Relaxed surfaces of Ti2Nb4N3FCl5 (P-1)

Miller indices refer to the conventional cell with roughly a = 5.7 Å, b = 10.0 Å, c = 8.5 Å, alpha = 90.0°, beta = 90.5°, gamma = 90.0°. A slab's termination, or an adsorbate's site, needn't be the most stable one. Unless it was free, the lattice is the bulk crystal's, which may come from another functional.

A (001) slab (20 Cl, 4 F, 12 N, 16 Nb and 8 Ti atoms), relaxed in r2SCAN+D4:
60
Lattice="5.6897 0 0 -0.012 10.0382 0 0 0 28.9468" pbc="T T F"
Cl 4.634 1.626 7.385
Cl 1.807 3.306 7.399
Cl 4.722 5.007 7.54
Cl 1.905 6.696 7.481
Cl 4.751 8.448 7.476
F 1.865 0.02 8.106
Ti 3.866 0.09 9.197
Nb 0.81 1.728 9.202
Nb 3.647 3.249 9.205
Ti 1.035 4.929 9.222
Nb 3.816 6.759 9.233
Nb 0.974 8.34 9.243
N 0.003 0 10.197
N 2.723 1.489 10.194
N 5.566 3.519 10.188
N 2.837 5.02 10.195
N 0.111 6.519 10.201
N 2.958 8.549 10.201
Nb 4.706 1.698 11.15
Nb 1.861 3.279 11.158
Ti 4.641 5.11 11.167
Nb 2.029 6.79 11.186
Nb 4.871 8.31 11.192
Ti 1.815 9.947 11.197
F 3.818 10.018 12.292
Cl 0.953 5.031 12.849
Cl 0.93 1.587 12.915
Cl 3.773 3.347 12.905
Cl 3.87 6.727 12.984
Cl 1.047 8.415 13.007
Cl 4.499 1.571 15.94
Cl 1.677 3.259 15.963
Cl 1.774 6.639 16.042
Cl 4.617 8.399 16.032
Cl 4.594 4.955 16.097
F 1.716 10.006 16.655
Ti 3.732 0.039 17.749
Nb 0.676 1.676 17.754
Nb 3.518 3.196 17.76
Ti 0.905 4.876 17.78
Nb 3.685 6.707 17.789
Nb 0.841 8.288 17.797
N 2.589 1.437 18.746
N 5.436 3.467 18.746
N 5.544 9.986 18.749
N 2.709 4.966 18.752
N 5.67 6.467 18.759
N 2.824 8.497 18.753
Nb 4.573 1.646 19.703
Nb 1.731 3.227 19.714
Ti 4.512 5.057 19.725
Nb 1.9 6.737 19.742
Nb 4.737 8.258 19.745
Ti 1.68 9.896 19.749
F 3.682 9.966 20.841
Cl 0.825 4.979 21.407
Cl 0.795 1.538 21.47
Cl 3.642 3.29 21.466
Cl 3.739 6.68 21.548
Cl 0.913 8.36 21.561
